Relaxed point defects in Cu2HgSnS4 (I-42m)

Each is one defect in a periodic cell, named by the atoms that it adds and removes. Nearby atoms may have rearranged, and its site needn't be the most stable one. Unless it was free, the lattice is the bulk crystal's, which may come from another functional.

One Cu vacancy (Cu11Hg6S24Sn6, charge -1), relaxed in r2SCAN:
47
Lattice="2.7934 -8.3802 -5.467 2.7934 8.3802 -5.467 8.3802 -2.7934 5.467" pbc="T T T"
Cu 5.581 -2.788 -8.207
Cu 8.363 -0.002 -8.172
S 6.937 -4.261 -7.028
S 4.222 -1.357 -7
S 9.835 -1.339 -7.01
S 6.889 1.315 -7.048
S 4.278 4.271 -7.047
Sn 5.588 -5.564 -5.452
Hg 8.374 -2.796 -5.483
Sn 5.61 -0.006 -5.499
Hg 8.296 2.732 -5.53
Hg 2.874 2.838 -5.537
Sn 5.554 5.589 -5.488
Hg 2.847 -2.872 -5.417
Hg 13.913 -2.705 -5.412
Sn 11.172 -0.023 -5.432
S 6.925 -6.939 -3.922
S 4.275 -4.281 -3.895
S 9.815 -4.269 -3.914
S 6.934 -1.34 -3.923
S 12.483 -1.311 -3.881
S 4.26 1.33 -3.945
S 9.824 1.37 -3.936
S 6.929 4.269 -3.946
S 4.237 6.94 -3.94
Cu 5.598 -2.814 -2.76
Cu 11.161 -2.795 -2.758
Cu 5.604 2.789 -2.762
Cu 8.365 -5.61 -2.709
Cu 2.801 0.003 -2.741
Cu 8.386 0.012 -2.744
Cu 11.182 2.801 -2.703
S 9.719 -7.061 -1.521
S 7.036 -4.14 -1.525
S 4.143 -1.459 -1.549
S 9.72 -1.449 -1.535
S 1.469 1.452 -1.528
S 7.048 1.461 -1.541
S 9.725 4.15 -1.533
Sn 8.389 -2.801 0.004
Hg 5.579 0.002 -0.013
Sn 8.391 2.8 0.007
S 9.732 -4.135 1.541
S 7.046 -1.452 1.538
S 9.728 1.436 1.532
Cu 5.588 -2.788 2.731
Cu 8.388 -0.009 2.744

One interstitial Cu atom (Cu13Hg6S24Sn6, charge +1), relaxed in r2SCAN:
49
Lattice="2.7934 -8.3802 -5.467 2.7934 8.3802 -5.467 8.3802 -2.7934 5.467" pbc="T T T"
Cu 5.671 -2.738 -8.184
S 6.986 -4.191 -6.984
S 4.308 -1.322 -7
S 9.86 -1.287 -7.041
S 6.92 1.36 -6.994
S 4.185 4.174 -7.012
Sn 5.541 -5.444 -5.484
Hg 8.435 -2.714 -5.454
Sn 5.622 0.006 -5.429
Hg 2.799 2.72 -5.406
Hg 8.408 2.743 -5.437
Sn 5.503 5.454 -5.442
S 12.561 -1.327 -3.954
S 4.29 6.967 -3.956
S 4.216 -4.191 -3.899
S 9.9 -4.175 -3.925
S 6.973 -1.318 -3.878
S 4.278 1.313 -3.863
S 9.858 1.31 -3.9
S 6.937 4.213 -3.906
S 6.879 -6.725 -3.822
Cu 5.691 -2.844 -2.753
Cu 5.586 -8.338 -2.727
Cu 2.789 -5.579 -2.734
Cu 8.513 -5.535 -2.713
Cu 11.27 -2.771 -2.739
Cu 2.787 -0.022 -2.717
Cu 5.559 2.803 -2.701
Cu 11.176 2.779 -2.728
Cu 8.328 5.591 -2.731
Cu 8.416 -0.019 -2.614
S 9.783 -7.053 -1.573
S 4.079 -1.645 -1.614
S 1.512 1.516 -1.578
S 9.79 4.22 -1.593
S 7.08 -4.183 -1.52
S 9.781 -1.504 -1.523
S 7.137 1.536 -1.499
Hg 11.197 -5.559 -0.062
Sn 8.425 -8.355 -0.011
Sn 8.455 -2.886 0.001
Hg 4.641 -0.014 0.032
Cu 7.248 0.035 0.035
Hg 0.065 0.067 -0.046
Sn 8.489 2.927 -0.001
S 7.121 -1.506 1.528
S 9.812 1.545 1.529
S 9.767 -4.194 1.562
Cu 8.443 0.055 2.591

Cu in place of one Hg atom (Cu13Hg5S24Sn6, charge -1), loosely relaxed in r2SCAN:
48
Lattice="2.7934 -8.3802 -5.467 2.7934 8.3802 -5.467 8.3802 -2.7934 5.467" pbc="T T T"
Cu 5.601 -2.758 -8.258
Cu 5.567 2.74 -8.263
Cu 8.312 -0.052 -8.245
S 6.887 -4.259 -7.023
S 4.244 -1.339 -7.014
S 9.826 -1.339 -7.028
S 6.919 1.33 -7.005
S 4.273 4.234 -7.027
Sn 5.527 -5.642 -5.497
Hg 8.368 -2.816 -5.502
Sn 5.569 0.004 -5.454
Sn 11.211 -0.059 -5.441
Hg 8.364 2.782 -5.442
Sn 5.531 5.632 -5.433
S 12.64 -1.471 -4.073
S 4.107 7.042 -4.061
S 6.901 -6.926 -3.923
S 4.246 -4.254 -3.931
S 9.833 -4.256 -3.939
S 6.93 -1.335 -3.924
S 4.219 1.328 -3.895
S 9.873 1.345 -3.916
S 6.926 4.288 -3.911
Cu 11.221 -2.774 -2.811
Cu 8.373 -5.593 -2.74
Cu 5.585 -2.796 -2.736
Cu 8.39 0.013 -2.741
Cu 5.585 2.805 -2.741
Cu 11.151 2.841 -2.66
Cu 2.736 0.027 -2.647
S 9.745 -1.47 -1.572
S 9.705 -7.061 -1.545
S 7.036 -4.139 -1.537
S 4.134 -1.465 -1.53
S 7.064 1.484 -1.537
S 1.316 1.327 -1.399
S 9.856 4.261 -1.408
Hg 11.156 -5.596 -0.015
Sn 8.39 -2.787 -0.009
Cu 0.006 -0.007 -0.009
Hg 5.59 0.024 -0.009
Hg 11.176 0.018 -0.012
Sn 8.454 2.845 -0.02
S 7.053 -1.446 1.534
S 9.724 -4.127 1.556
S 9.703 1.439 1.559
Cu 5.644 -2.806 2.777
Cu 8.419 -0.052 2.783

Hg in place of one Cu atom (Cu11Hg7S24Sn6, charge +1), relaxed in r2SCAN:
48
Lattice="2.7934 -8.3802 -5.467 2.7934 8.3802 -5.467 8.3802 -2.7934 5.467" pbc="T T T"
Cu 5.587 -2.79 -8.199
S 6.95 -4.245 -7.045
S 9.813 -1.361 -7.033
S 4.263 -1.331 -7.026
S 7.08 1.222 -6.877
S 4.087 4.372 -6.867
Sn 5.636 -5.603 -5.519
Hg 8.375 -2.805 -5.476
Sn 11.116 0.002 -5.508
Sn 5.575 -0.053 -5.415
S 4.381 -4.077 -4.061
S 12.38 -1.513 -4.058
S 6.92 -6.928 -3.927
S 9.795 -4.278 -3.924
S 6.97 -1.345 -3.898
S 4.267 1.338 -3.904
S 9.859 1.323 -3.898
S 6.927 4.253 -3.898
S 4.233 6.932 -3.919
Cu 5.622 -8.424 -2.788
Hg 2.784 -5.582 -2.759
Cu 8.365 -5.612 -2.729
Cu 11.105 -2.864 -2.7
Cu 5.657 -2.751 -2.675
Cu 2.798 0.002 -2.736
Cu 8.395 0.007 -2.724
Cu 5.606 2.783 -2.725
S 9.71 -7.068 -1.555
S 1.454 1.463 -1.566
S 9.682 4.139 -1.557
S 7.056 -4.15 -1.527
S 4.136 -1.454 -1.547
S 9.721 -1.462 -1.539
S 7.053 1.449 -1.548
Hg 11.073 -5.517 -0.091
Hg 0.076 -0.075 -0.103
Sn 2.826 -2.759 0.04
Sn 8.372 -2.78 0.01
Hg 5.605 0.011 -0.014
Sn 8.375 2.793 0.007
Hg 5.652 -5.521 0.084
Hg 11.094 -0.081 0.091
S 9.721 -4.12 1.55
S 7.036 -1.445 1.549
S 9.71 1.475 1.567
Cu 8.333 -5.525 2.702
Cu 5.584 -2.776 2.726
Cu 8.38 0.004 2.725

Sn in place of one Cu atom (Cu11Hg6S24Sn7, charge +1), relaxed in r2SCAN:
48
Lattice="2.7934 -8.3802 -5.467 2.7934 8.3802 -5.467 8.3802 -2.7934 5.467" pbc="T T T"
Cu 5.582 -2.792 -8.197
S 9.807 -1.386 -7.072
S 4.266 -1.317 -7.041
S 4.021 4.441 -6.809
S 7.208 1.059 -6.69
Sn 5.662 -5.56 -5.574
Hg 8.379 -2.785 -5.47
Sn 11.067 0.005 -5.545
Sn 5.587 -0.148 -5.345
S 4.474 -3.929 -4.214
S 12.277 -1.551 -4.114
S 6.883 -6.924 -3.958
S 9.77 -4.306 -3.933
S 4.293 1.323 -3.896
S 9.878 1.321 -3.877
S 6.913 4.274 -3.908
S 4.184 6.983 -3.909
S 7.001 -1.39 -3.812
Cu 5.624 -8.421 -2.811
Cu 8.34 -5.641 -2.755
Sn 2.881 -5.605 -2.725
Cu 11.07 -2.888 -2.687
Cu 2.801 0.006 -2.74
Cu 8.416 0.007 -2.711
Cu 5.633 2.769 -2.731
Cu 5.633 -2.777 -2.608
S 9.691 -7.085 -1.582
S 1.463 1.477 -1.579
S 9.68 4.147 -1.569
S 4.199 4.151 -1.627
S 7.053 -4.186 -1.515
S 9.73 -1.467 -1.519
S 4.121 -1.449 -1.534
S 7.069 1.45 -1.544
Hg 11.014 -5.493 -0.155
Sn 8.356 -2.781 0.006
Hg 5.607 0.027 -0.025
Sn 8.387 2.801 0.006
Hg 5.649 -5.51 0.131
Sn 2.793 -2.708 0.071
Hg 11.108 -0.099 0.116
S 9.727 -4.108 1.538
S 7.027 -1.439 1.538
S 9.708 1.472 1.569
Cu 8.344 -5.509 2.681
Cu 5.595 -2.781 2.716
Cu 8.379 -0.001 2.71
Hg 8.429 -2.818 5.348

Sn in place of one Hg atom (Cu12Hg5S24Sn7, charge +1, atomic moments summing to 0.8 μB), relaxed in r2SCAN:
48
Lattice="2.7934 -8.3802 -5.467 2.7934 8.3802 -5.467 8.3802 -2.7934 5.467" pbc="T T T"
Sn 5.585 0.007 -10.918
Cu 5.579 -2.8 -8.198
S 6.939 -4.245 -7.017
S 4.251 -1.338 -7.017
S 9.835 -1.338 -7.016
S 6.919 1.332 -7.017
S 4.235 4.24 -7.007
Hg 8.374 -2.776 -5.474
Sn 5.588 -0.004 -5.463
Sn 5.618 -5.554 -5.449
S 6.931 -6.926 -3.924
S 4.243 -4.24 -3.927
S 9.825 -4.239 -3.924
S 6.929 -1.338 -3.921
S 12.465 -1.301 -3.902
S 4.253 1.342 -3.923
S 9.817 1.349 -3.911
S 6.941 4.234 -3.91
S 4.283 6.879 -3.908
Cu 5.584 -8.378 -2.741
Cu 2.79 -5.583 -2.741
Cu 8.379 -5.583 -2.736
Cu 5.589 -2.79 -2.738
Cu 11.167 -2.8 -2.731
Cu 2.797 -0.001 -2.741
Cu 8.37 0 -2.731
Cu 5.592 2.789 -2.734
S 7.034 -4.135 -1.552
S 4.131 -1.461 -1.552
S 1.483 1.476 -1.57
S 9.723 -7.037 -1.549
S 9.712 -1.463 -1.546
S 7.027 1.441 -1.546
S 9.697 4.104 -1.542
Sn 8.337 -8.334 -0.022
Hg 5.589 -5.588 -0.023
Hg 11.173 -5.574 -0.011
Sn 2.836 -2.845 -0.024
Sn 8.374 -2.803 -0.005
Hg 5.577 -0.016 -0.003
Hg 11.162 -0.029 -0.008
Sn 8.337 2.753 0.032
S 9.718 -4.132 1.546
S 7.045 -1.458 1.543
S 9.725 1.447 1.548
Cu 8.384 -5.584 2.734
Cu 5.593 -2.79 2.729
Cu 8.375 -0.004 2.737
